Relaxed surfaces of MnGeP2 (I-42d)

Miller indices refer to the conventional cell with roughly a = 5.5 Å, c = 10.8 Å. A slab's termination, or an adsorbate's site, needn't be the most stable one. Unless it was free, the lattice is the bulk crystal's, which may come from another functional.

A (101) slab (12 Ge, 12 Mn and 24 P atoms), relaxed in r2SCAN:
48
Lattice="5.5782 0 0 0 11.9641 0 0 0 29.0845" pbc="T T F"
P 1.431 8.436 7.246
P 1.492 4.613 8.341
P 4.222 10.78 8.328
Ge 2.282 6.711 8.381
Ge 4.675 0.994 8.508
Mn 0.105 9.056 8.986
Mn 2.904 2.89 9.157
P 1.167 1.347 9.62
P 4.106 7.395 9.664
Mn 0.17 5.639 10.096
Mn 2.86 11.661 10.143
P 4.3 3.84 10.881
P 1.446 9.819 10.861
Ge 2.86 8.046 11.519
Ge 0.089 2.051 11.552
P 4.271 0.243 12.087
P 1.499 6.226 12.074
Ge 2.863 4.434 12.668
Ge 0.054 10.407 12.677
P 1.516 2.632 13.285
P 4.266 8.616 13.279
Mn 0.064 6.743 13.941
Mn 2.864 0.751 13.964
P 4.161 4.944 14.55
P 1.372 10.92 14.553
Mn 0.074 3.149 15.14
Mn 2.853 9.121 15.163
P 4.305 1.267 15.819
P 1.477 7.247 15.824
Ge 2.843 5.457 16.427
Ge 0.074 11.43 16.436
P 1.481 3.656 17.017
P 4.287 9.637 17.03
Ge 2.878 1.848 17.552
Ge 0.071 7.818 17.585
P 1.51 0.06 18.223
P 4.235 6.044 18.243
Mn 0.071 4.203 18.96
Mn 2.959 10.224 19.008
P 1.317 8.468 19.44
P 3.956 2.553 19.484
Mn 0.114 1.009 19.946
Mn 2.894 6.807 20.118
Ge 1.885 2.905 20.595
Ge 5.07 9.153 20.722
P 1.433 5.084 20.776
P 4.281 11.251 20.763
P 4.219 7.427 21.857

A (101) slab (6 Ge, 6 Mn and 12 P atoms, net moment 1 μB), relaxed in r2SCAN with the first 10 atoms held:
24
Lattice="5.5782 0 0 -2.7891 5.9821 0 0 0 28.4676" pbc="T T F"
Ge 0 2.081 11.458
P 4.256 0.26 12.075
Ge 2.789 4.422 12.692
P 1.395 2.635 13.244
Mn 2.789 0.78 13.925
P -1.467 4.942 14.542
Mn 0 3.121 15.159
P 4.184 1.267 15.84
Ge 2.789 5.462 16.393
P 1.467 3.641 17.01
P 4.158 2.593 7.243
Ge 4.949 0.811 8.334
P 1.333 4.717 8.301
Mn 2.835 3.058 9.015
P 1.231 1.411 9.613
Mn 0.075 5.677 10.133
P -1.404 3.861 10.847
Ge 2.814 1.828 17.607
P 1.404 0.052 18.219
Mn 0.041 4.218 18.944
P 3.932 2.551 19.508
Mn 0.051 0.957 20.027
Ge 1.852 2.941 20.605
P 1.426 5.145 20.721

A (001) slab (12 Ge, 12 Mn and 24 P atoms, net moment 2 μB), relaxed in r2SCAN with the first 20 atoms held:
48
Lattice="7.8888 0 0 0 7.8888 0 0 0 30.1562" pbc="T T F"
Ge 1.972 1.972 12.432
Mn 5.917 1.972 12.432
Mn 1.972 5.917 12.432
Ge 5.917 5.917 12.432
P 3.893 1.921 13.755
P 0.051 2.024 13.755
P 7.837 5.865 13.755
P 3.996 5.968 13.755
Mn 0 0 15.078
Ge 3.944 0 15.078
Ge 0 3.944 15.078
Mn 3.944 3.944 15.078
P 5.865 0.051 16.401
P 5.968 3.893 16.401
P 1.921 3.996 16.401
P 2.024 7.837 16.401
Mn 1.972 1.972 17.724
Ge 5.917 1.972 17.724
Ge 1.972 5.917 17.724
Mn 5.917 5.917 17.724
Ge 5.917 1.972 6.97
P 3.87 5.748 8.376
P 0.074 6.085 8.376
P 4.184 1.882 8.557
P 7.649 2.062 8.557
Mn 5.917 5.917 9.407
Ge 0.016 0.062 9.716
Ge 3.929 3.882 9.716
Mn 0.14 4.068 9.72
Mn 3.804 7.765 9.72
P 5.959 4.019 11.032
P 5.874 7.814 11.032
P 1.87 0.055 11.13
P 2.075 3.889 11.13
P 3.939 5.763 18.975
P 0.006 6.071 18.975
P 3.967 1.848 19.203
P 7.867 2.096 19.203
Mn 7.604 4.252 20.435
Mn 4.229 7.581 20.435
Ge 3.56 3.97 20.466
Ge 0.385 7.863 20.466
Mn 5.917 1.972 20.742
Ge 5.917 5.917 21.12
P 1.707 4.876 21.746
P 2.238 6.957 21.746
P 6.462 0.032 22.038
P 5.371 3.913 22.038

A (110) slab (6 Ge, 6 Mn and 12 P atoms), relaxed in r2SCAN with the first 8 atoms held:
24
Lattice="6.6003 0 0 -1.8859 6.3252 0 0 0 24.244" pbc="T T F"
Ge 3.3 0 11.136
P 3.387 2.331 11.084
Mn -0.943 3.163 11.136
P -0.794 5.576 11.187
Ge 0 0 13.108
Mn 2.357 3.163 13.108
P 2.506 5.576 13.057
P 0.087 2.331 13.16
P -0.98 5.508 6.862
P 3.329 2.547 7.173
Mn 2.951 0.168 7.604
Ge 5.368 3.486 7.714
Mn -1.804 6.165 9.045
P 0.128 2.27 9.132
Ge 2.307 3.131 9.155
P 2.473 5.459 9.256
P -0.827 5.459 14.988
P 3.428 2.27 15.112
Ge 5.607 3.131 15.089
Mn 1.496 6.165 15.199
Ge 2.068 3.485 16.53
Mn 6.251 0.168 16.64
P 0.029 2.547 17.071
P 2.319 5.508 17.382

A (112) slab (8 Ge, 8 Mn and 16 P atoms), relaxed in r2SCAN with the first 16 atoms held:
32
Lattice="6.6003 0 0 0 7.8888 0 0 0 24.5997" pbc="T T F"
P 6.513 3.893 10.303
P 3.213 5.968 10.303
P 6.452 0.051 10.385
P 3.152 1.921 10.385
Ge 4.243 0 11.134
Ge 0.943 1.972 11.134
Mn 4.243 3.944 11.134
Mn 0.943 5.917 11.134
P 0.856 2.024 13.465
P 4.095 3.996 13.548
P 0.794 5.865 13.548
P 4.156 7.837 13.465
Mn 1.886 0 14.297
Mn 5.186 1.972 14.297
Ge 1.886 3.944 14.297
Ge 5.186 5.917 14.297
P 2.156 4.04 7.046
P 5.504 2.05 7.383
P 5.481 5.96 7.44
P 2.201 0.058 7.528
Mn 3.327 2.173 8.01
Ge 0.033 3.967 7.963
Ge 3.189 5.898 7.96
Mn 6.591 7.887 8.02
P 4.746 1.99 16.643
P 1.788 3.901 16.619
P 5.016 6.114 16.625
P 1.592 0.314 16.684
Mn 2.631 6.124 16.692
Mn 6.039 3.968 16.871
Ge 6 0.209 17.394
Ge 2.698 2.078 17.885

A (100) slab (8 Ge, 8 Mn and 16 P atoms), relaxed in r2SCAN:
32
Lattice="5.5782 0 0 0 10.5841 0 0 0 25.4365" pbc="T T F"
Ge 3.049 7.483 7.883
P 1.163 6.415 8.354
P 4.187 9.386 8.419
P 1.462 1.369 8.537
P 4.135 3.851 8.488
Mn 2.751 5.39 9.847
Mn 0.02 7.912 9.81
Ge 5.548 2.647 9.871
Mn 2.823 2.657 9.872
Ge 2.761 10.462 9.881
P 4.167 1.277 11.306
P 1.313 4.015 11.295
P 1.429 9.216 11.315
P 4.225 6.608 11.368
Ge 2.791 7.896 12.682
Mn 5.577 10.542 12.689
Mn 2.788 2.695 12.772
Ge 0.001 5.341 12.779
P 4.218 4.021 14.147
P 1.436 6.628 14.092
P 1.378 1.375 14.155
P 4.102 9.222 14.166
Ge 2.76 0.005 15.591
Ge 5.55 2.775 15.58
Mn 5.541 7.846 15.614
Mn 0.035 10.579 15.589
Mn 2.809 5.325 15.651
P 4.252 1.282 16.924
P 1.397 3.851 17.042
P 1.346 9.385 16.973
P 3.952 6.821 17.107
Ge 0.26 5.754 17.578

A (213) slab (12 Ge, 12 Mn and 24 P atoms, net moment 0.7 μB), relaxed in r2SCAN with the first 18 atoms held:
48
Lattice="6.6003 0 0 2.3572 12.2486 0 0 0 26.2733" pbc="T T F"
Ge 7.543 8.71 10.986
P 0.856 0.537 11.214
Mn 4.243 10.615 11.495
P 4.095 2.421 11.803
Mn 5.186 0.272 12.004
P 7.395 4.227 12.285
Ge 1.886 2.178 12.513
P 4.156 6.153 12.715
Ge 5.186 4.083 13.023
P 7.456 8.158 13.251
Mn 1.886 5.988 13.532
P 4.095 10.042 13.84
Mn 5.186 7.894 14.041
P 7.395 11.848 14.322
Ge 1.886 9.799 14.55
P 1.799 1.526 14.752
Ge 5.186 11.704 15.06
P 5.099 3.531 15.288
P 5.342 10.33 7.065
P 8.571 12.208 7.522
Mn 3.213 10.286 8.164
P 2.932 1.654 8.385
Ge 6.459 11.84 8.387
Ge 0.71 1.346 9.028
P 6.348 3.452 9.032
P 3.203 5.253 9.033
Mn 5.532 9.125 9.03
Mn 4.086 3.203 9.599
P 6.496 7.042 9.696
Mn 1.091 4.965 10.047
P 3.16 8.851 10.153
Ge 4.255 6.707 10.439
P 6.516 10.831 10.651
Mn 6.109 1.312 15.588
P 1.768 5.351 15.848
Mn 2.874 3.203 16.224
P 4.922 7.191 16.352
Ge 6.141 5.231 16.518
P 1.853 9.006 16.761
Mn 6.066 9.156 17.059
Ge 2.777 6.873 17.436
P 5.446 11.45 17.38
Mn 3.24 10.741 17.613
Ge 0.875 2.541 17.776
P 6.37 0.564 17.92
P 3.976 3.093 18.324
P 5.915 4.089 18.579
Ge 4.23 0.756 18.943

A (001) slab (24 Ge, 24 Mn and 48 P atoms, net moment 4.1 μB), relaxed in r2SCAN with the first 40 atoms held:
96
Lattice="7.8888 0 0 0 15.7777 0 0 0 30.1562" pbc="T T F"
Mn 1.972 1.972 12.432
Ge 5.917 1.972 12.432
Ge 1.972 5.917 12.432
Mn 5.917 5.917 12.432
Mn 1.972 9.861 12.432
Ge 5.917 9.861 12.432
Ge 1.972 13.805 12.432
Mn 5.917 13.805 12.432
P 5.865 0.051 13.755
P 5.968 3.893 13.755
P 1.921 3.996 13.755
P 2.024 7.837 13.755
P 5.865 7.94 13.755
P 5.968 11.782 13.755
P 1.921 11.885 13.755
P 2.024 15.726 13.755
Mn 0 0 15.078
Ge 3.944 0 15.078
Ge 0 3.944 15.078
Mn 3.944 3.944 15.078
Mn 0 7.889 15.078
Ge 3.944 7.889 15.078
Ge 0 11.833 15.078
Mn 3.944 11.833 15.078
P 3.893 1.921 16.401
P 0.051 2.024 16.401
P 7.837 5.865 16.401
P 3.996 5.968 16.401
P 3.893 9.81 16.401
P 0.051 9.912 16.401
P 7.837 13.754 16.401
P 3.996 13.857 16.401
Ge 1.972 1.972 17.724
Mn 5.917 1.972 17.724
Mn 1.972 5.917 17.724
Ge 5.917 5.917 17.724
Ge 1.972 9.861 17.724
Mn 5.917 9.861 17.724
Mn 1.972 13.805 17.724
Ge 5.917 13.805 17.724
Ge 2.962 1.795 7.45
Ge 0.982 10.038 7.45
P 5.763 3.976 8.379
P 6.07 7.857 8.379
P 1.937 11.924 8.376
P 5.74 11.998 8.367
P 6.093 15.612 8.367
P 2.008 15.687 8.376
P 1.935 3.563 8.63
P 2.009 8.27 8.63
Mn 5.871 1.89 9.369
Mn 5.962 9.944 9.369
Mn 7.785 3.996 9.705
Mn 4.049 7.838 9.705
Ge 3.854 11.902 9.691
Mn 7.814 11.978 9.665
Mn 4.019 15.633 9.665
Ge 0.09 15.709 9.691
Ge 3.919 4.015 9.758
Ge 0.026 7.818 9.758
P 7.823 1.958 11.017
P 4.01 9.875 11.017
P 4.023 1.963 11.052
P 0.049 5.943 11.129
P 3.896 5.891 11.129
P 7.81 9.87 11.052
P 3.895 13.737 11.134
P 0.05 13.874 11.134
P 5.765 3.95 18.976
P 6.068 7.884 18.976
P 5.765 11.839 18.976
P 6.068 15.772 18.976
P 2.097 0.022 19.203
P 1.848 3.922 19.203
P 2.097 7.911 19.203
P 1.848 11.811 19.203
Mn 4.252 0.284 20.436
Mn 7.581 3.66 20.436
Mn 4.252 8.173 20.436
Mn 7.581 11.549 20.436
Ge 3.971 4.327 20.465
Ge 7.862 7.506 20.465
Ge 3.971 12.216 20.465
Ge 7.862 15.395 20.465
Mn 1.972 1.972 20.743
Mn 1.972 9.861 20.743
Ge 5.917 1.972 21.122
Ge 5.917 9.861 21.122
P 6.958 5.652 21.743
P 4.875 6.182 21.743
P 6.958 13.54 21.743
P 4.875 14.07 21.743
P 0.031 1.425 22.04
P 3.913 2.519 22.04
P 0.031 9.314 22.04
P 3.913 10.408 22.04
